Relaxed structures from a DFT study of a Si dangling bond (backed by two Si and one Ge, a centre of the Pb family) near the interface of SiO2 on Si0.75Ge0.25(001) strained to Si

They can include metastable forms and reference structures, such as a clean host or a free molecule. Learned potentials proposed many of the starting structures, and made any amorphous part.

A reaction's end (Ge20H7O69Si113, charge +1), relaxed in HSE06:
209
Lattice="10.8886 0 0 0 10.8886 0 0.5327 0.1803 30.2467" pbc="T T T"
O 2.828 8.194 0.178
O 8.331 2.715 0.277
Si 4.418 4.125 0.643
Si 1.67 7.099 0.609
Si 3.945 9.317 0.645
Si 1.291 1.275 0.718
Si 7.257 1.568 0.775
Si 7.469 7.38 0.781
Si 9.158 9.108 0.76
Si 9.448 3.782 0.853
Si 2.831 5.422 1.857
Si 2.828 0.032 1.981
Si 8.33 5.525 1.984
Si 0.106 8.201 1.974
Si 5.593 8.204 1.951
Si 5.687 2.77 2.058
Si 8.302 10.852 2.103
Si 0.061 2.609 2.181
Si 4.219 1.404 3.323
Si 1.516 4.072 3.316
Si 4.216 6.78 3.265
Si 1.478 9.548 3.35
Si 7.006 4.149 3.401
Si 9.71 6.808 3.38
Si 6.864 9.552 3.409
Si 9.625 1.281 3.52
Si 2.887 2.762 4.706
Ge 5.542 5.447 4.743
Si 2.882 8.173 4.653
Si 8.307 8.189 4.706
Si 8.322 2.758 4.775
Ge 0.152 5.409 4.754
Ge 0.133 10.819 4.84
Ge 5.515 10.912 4.782
Ge 1.532 1.396 6.144
Ge 1.546 6.833 6.123
Ge 6.955 6.841 6.14
Si 4.164 9.501 6.133
Ge 6.939 1.41 6.166
Si 4.199 4.078 6.152
Si 9.672 4.059 6.171
Si 9.616 9.477 6.186
Si 0.134 2.725 7.545
Si 5.558 2.758 7.538
Si 2.877 5.446 7.531
Si 8.315 5.429 7.509
Si 5.551 8.196 7.517
Si 11.011 8.153 7.518
Si 2.859 10.873 7.523
Si 8.299 10.885 7.535
Si 4.201 1.381 8.859
Si 9.643 1.371 8.899
Si 1.521 4.067 8.876
Si 6.96 4.082 8.883
Si 4.21 6.833 8.893
Si 9.658 6.793 8.866
Si 1.486 9.513 8.867
Si 6.924 9.534 8.881
Si 2.892 2.738 10.245
Si 8.3 8.161 10.2
Si 8.308 2.744 10.273
Ge 5.581 5.439 10.266
Ge 11.01 5.402 10.25
Si 2.854 8.202 10.253
Ge 5.542 10.912 10.262
Ge 11 10.856 10.27
Ge 1.54 1.368 11.647
Si 9.604 9.47 11.621
Ge 6.916 1.413 11.701
Si 4.227 4.065 11.662
Si 9.656 4.067 11.68
Ge 1.52 6.79 11.651
Ge 6.979 6.831 11.675
Si 4.168 9.565 11.658
Si 11.058 2.731 13.007
Si 2.928 5.433 13.034
Si 10.926 8.091 12.98
Si 5.557 8.239 12.969
Si 8.26 10.816 12.987
Si 5.541 2.787 13.132
Si 8.332 5.426 13.072
Si 2.864 10.907 13.104
Si 9.643 1.322 14.24
Si 4.273 6.884 14.34
Si 1.429 9.416 14.271
Si 1.559 4.07 14.365
Si 6.88 9.524 14.4
Si 4.188 1.422 14.523
Si 6.965 4.141 14.477
Si 9.63 6.798 14.476
Si 10.817 10.656 15.524
Si 8.34 2.632 15.665
Si 2.794 8.129 15.672
Ge 11.095 5.418 15.773
Ge 5.76 5.744 15.826
Si 8.215 8.177 15.786
Si 3.028 2.992 15.888
Ge 5.583 10.92 15.867
O 1.074 0.698 16.472
H 1.861 0.207 16.807
Si 10.034 3.634 16.904
Si 3.986 9.575 17.036
Si 7.287 1.151 17.14
Si 4.204 4.599 17.064
Si 1.805 6.557 17.113
Si 9.351 9.703 17.063
O 2.296 2.562 17.367
Si 0.762 2.076 17.49
Ge 6.904 7.167 17.516
O 3.009 5.579 17.632
O 8.362 10.894 17.618
H 3.025 10.525 17.713
O 5.019 3.956 18.311
H 9.67 3.957 18.299
O 6.807 2.012 18.431
O 1.09 7.202 18.417
O 10 8.95 18.357
Si 5.32 8.576 18.636
O 11.182 1.317 18.814
Si 6.315 3.404 19.096
O 7.546 4.47 19.123
Si 10.62 7.67 19.149
O 9.575 6.42 19.168
Si 8.002 6.017 19.391
O 5.895 9.882 19.451
O 4.725 7.558 19.77
Si 10.899 1.287 20.414
O 5.825 3.123 20.587
O 11.028 8.17 20.622
O 9.312 1.222 20.753
O 4.626 0.817 21.006
O 0.656 2.641 20.959
O 7.749 6.31 20.97
Si 5.616 10.438 20.959
O 0.679 10.801 20.954
O 3.245 3.003 21.236
Si 4.555 7.693 21.387
Si 4.699 2.37 21.463
Si 10.912 9.458 21.594
O 7.022 10.918 21.555
O 1.583 4.993 21.68
O 3.039 7.283 21.74
Si 1.788 3.379 21.84
O 4.915 9.227 21.778
O 9.33 9.728 21.822
Si 8.573 0.267 21.853
O 5.541 6.713 22.19
Si 7.024 6.124 22.42
Si 2.33 6.104 22.59
O 6.968 4.569 22.873
O 5.205 2.547 22.985
O 0.761 9.18 22.985
O 8.725 0.94 23.297
O 1.562 2.83 23.332
O 3.477 5.28 23.372
O 7.733 6.971 23.598
O 1.343 6.738 23.686
Si 6.195 3.51 23.836
H 1.984 3.249 24.087
Si 0.659 8.11 24.19
O 10.019 7.788 24.504
Si 8.081 1.213 24.747
O 7.202 2.566 24.663
O 5.327 4.354 24.905
Si 3.917 5.128 24.91
Si 8.589 7.241 24.948
O 7.173 10.818 25.173
O 1.367 8.701 25.49
O 2.736 4.219 25.555
O 4.056 6.577 25.585
O 9.315 1.461 25.754
O 8.744 5.841 25.758
O 7.941 8.383 25.901
O 5.429 8.839 25.975
H 2.852 10.642 26.131
Si 6.871 9.57 26.171
O 0.756 2.7 26.407
Si 4.533 7.674 26.676
Si 2.147 9.476 26.674
Si 10.15 2.252 26.881
Si 2.029 3.58 26.862
O 9.355 3.63 27.219
Si 8.974 5.209 27.231
O 3.228 8.411 27.285
O 3.122 2.643 27.586
O 5.298 4.169 27.669
O 6.915 10.198 27.668
O 1.621 4.794 27.831
O 5.385 6.85 27.789
O 1.083 9.979 27.784
O 10.184 6.042 27.943
O 5.368 1.467 28
O 10.334 1.199 28.105
O 7.602 5.392 28.054
Si 4.57 2.843 28.266
Si 6.023 5.465 28.343
Si 6.153 0.251 28.74
Si 0.579 5.545 28.803
Si 11.015 10.786 28.805
O 9.921 9.761 29.431
O 1.389 6.739 29.53
H 7.726 7.319 29.595
O 5.109 10.215 29.563
O 7.223 0.95 29.719
O 4.412 3.15 29.849
O 10.915 4.478 29.872
O 5.782 5.377 29.949
H 2.381 2.399 29.997
O 0.955 0.368 30.105

A reaction's end (Ge20H7O69Si113, charge +1), relaxed in HSE06:
209
Lattice="10.8886 0 0 0 10.8886 0 0.5327 0.1803 30.2467" pbc="T T T"
O 2.83 8.2 0.173
O 8.334 2.721 0.271
Si 4.415 4.133 0.637
Si 1.672 7.106 0.603
Si 3.947 9.323 0.641
Si 1.291 1.28 0.713
Si 7.258 1.575 0.768
Si 9.451 3.788 0.848
Si 7.47 7.386 0.776
Si 9.158 9.114 0.754
Si 2.831 5.429 1.854
Si 5.595 8.21 1.947
Si 2.829 0.038 1.975
Si 8.332 5.531 1.979
Si 0.108 8.208 1.968
Si 5.688 2.777 2.05
Si 8.302 10.859 2.095
Si 0.064 2.615 2.177
Si 4.221 1.41 3.317
Si 1.518 4.078 3.313
Si 4.218 6.786 3.26
Si 1.48 9.554 3.344
Si 7.007 4.155 3.394
Si 9.712 6.814 3.375
Si 6.866 9.558 3.403
Si 9.626 1.286 3.514
Si 2.884 8.178 4.648
Si 2.889 2.768 4.702
Ge 5.544 5.453 4.738
Si 8.31 8.196 4.7
Ge 5.517 0.03 4.777
Si 8.323 2.764 4.769
Ge 0.154 5.416 4.751
Ge 0.134 10.825 4.834
Ge 1.532 1.402 6.138
Si 4.201 4.084 6.146
Ge 1.548 6.839 6.119
Ge 6.957 6.847 6.133
Si 4.167 9.507 6.128
Ge 6.942 1.416 6.161
Si 9.675 4.065 6.166
Si 9.619 9.483 6.181
Si 0.137 2.731 7.541
Si 5.56 2.765 7.533
Si 8.317 5.436 7.504
Si 2.88 5.451 7.527
Si 5.555 8.201 7.512
Si 11.014 8.159 7.516
Si 2.859 10.878 7.515
Si 8.303 10.893 7.53
Si 4.199 1.387 8.85
Si 9.647 1.378 8.896
Si 1.524 4.073 8.874
Si 6.964 4.088 8.877
Si 4.214 6.837 8.888
Si 9.662 6.796 8.862
Si 1.49 9.518 8.864
Si 6.929 9.54 8.874
Si 2.894 2.743 10.244
Ge 11.012 5.407 10.249
Si 8.305 8.168 10.197
Ge 5.544 10.919 10.247
Si 8.314 2.756 10.27
Ge 5.583 5.442 10.264
Si 2.858 8.204 10.25
Ge 11.007 10.865 10.268
Ge 1.524 6.793 11.65
Si 9.613 9.472 11.617
Si 4.171 9.577 11.645
Ge 1.538 1.381 11.651
Ge 6.911 1.424 11.683
Si 4.234 4.067 11.664
Si 9.664 4.071 11.684
Ge 6.987 6.831 11.67
Si 11.05 2.729 13.024
Si 2.916 5.421 13.035
Si 10.94 8.101 12.984
Si 5.556 8.247 12.959
Si 8.265 10.839 12.959
Si 5.549 2.788 13.136
Si 8.341 5.435 13.077
Si 2.868 10.908 13.096
Si 9.643 1.297 14.243
Si 4.293 6.868 14.322
Si 1.417 9.456 14.268
Si 1.563 4.058 14.385
Si 6.911 9.516 14.363
Si 4.167 1.435 14.514
Si 6.985 4.135 14.48
Si 9.649 6.802 14.478
Si 2.751 8.108 15.642
Si 10.917 10.75 15.587
Si 8.391 2.657 15.672
Ge 11.089 5.403 15.791
Ge 5.769 5.738 15.82
Si 8.267 8.225 15.78
Ge 5.631 10.975 15.84
Si 3.024 2.975 15.927
O 1.113 0.803 16.376
Si 4.236 9.368 16.829
Si 10.096 3.598 16.955
Si 7.337 1.185 17.146
Si 4.207 4.601 17.065
Si 1.798 6.548 17.128
Si 9.415 9.754 17.065
O 2.33 2.613 17.422
Si 0.829 1.984 17.453
Ge 6.95 7.167 17.474
O 3.03 5.604 17.636
O 8.379 10.908 17.628
O 5.034 3.985 18.317
H 9.66 3.979 18.312
O 6.814 2.029 18.431
O 1.097 7.214 18.429
O 9.996 8.958 18.369
Si 5.366 8.575 18.656
O 11.203 1.265 18.8
Si 6.32 3.418 19.101
O 7.548 4.488 19.139
H 2.615 9.602 19.116
O 9.581 6.441 19.187
Si 10.629 7.692 19.162
Si 8.016 6.027 19.406
O 5.887 9.904 19.445
H 2.635 10.244 19.498
O 4.754 7.559 19.769
Si 10.9 1.298 20.386
O 5.825 3.127 20.588
O 11.038 8.197 20.634
O 9.31 1.234 20.731
O 0.647 2.666 20.917
O 4.617 0.827 21.011
O 7.745 6.334 20.977
Si 5.614 10.456 20.96
O 0.674 10.838 21.001
O 3.239 3.014 21.231
Si 4.562 7.701 21.39
Si 4.691 2.383 21.463
O 7.022 10.935 21.543
Si 10.91 9.483 21.61
O 1.584 5.013 21.653
O 3.043 7.295 21.726
Si 8.575 0.289 21.84
Si 1.772 3.395 21.81
O 4.925 9.235 21.772
O 9.325 9.745 21.828
O 5.539 6.72 22.197
Si 7.023 6.133 22.427
Si 2.328 6.114 22.573
O 6.969 4.576 22.871
O 5.197 2.56 22.985
O 0.754 9.196 23.003
O 8.717 0.97 23.282
O 1.528 2.855 23.304
O 3.472 5.292 23.36
O 7.728 6.98 23.606
O 1.341 6.747 23.668
Si 6.19 3.52 23.835
H 1.96 3.264 24.059
Si 0.658 8.111 24.193
O 10.02 7.784 24.508
Si 8.079 1.225 24.737
O 7.192 2.575 24.667
O 5.322 4.372 24.898
Si 3.91 5.141 24.899
Si 8.588 7.246 24.954
O 7.179 10.823 25.16
O 2.731 4.229 25.543
O 1.369 8.684 25.5
O 4.047 6.589 25.576
O 9.314 1.471 25.745
O 8.737 5.845 25.761
O 7.946 8.392 25.905
O 5.433 8.846 25.962
H 2.844 10.642 26.115
Si 6.873 9.579 26.163
O 0.755 2.707 26.398
Si 4.537 7.682 26.667
Si 2.148 9.477 26.672
Si 10.15 2.257 26.874
Si 2.027 3.589 26.851
O 9.357 3.634 27.218
Si 8.973 5.212 27.233
O 3.239 8.423 27.286
O 3.12 2.652 27.575
O 5.298 4.175 27.662
O 6.913 10.21 27.658
O 1.619 4.802 27.821
O 5.392 6.855 27.775
O 1.088 9.984 27.783
O 10.182 6.047 27.943
O 5.363 1.473 27.996
O 10.336 1.202 28.095
O 7.602 5.393 28.059
Si 4.567 2.851 28.26
Si 6.022 5.471 28.337
Si 6.152 0.26 28.734
Si 0.581 5.551 28.798
Si 11.016 10.791 28.8
O 9.921 9.765 29.424
O 1.392 6.744 29.524
H 7.725 7.325 29.59
O 5.113 10.221 29.559
O 7.224 0.96 29.71
O 4.407 3.159 29.842
O 10.921 4.483 29.868
O 5.774 5.387 29.943
H 2.379 2.401 29.988
O 0.951 0.374 30.103
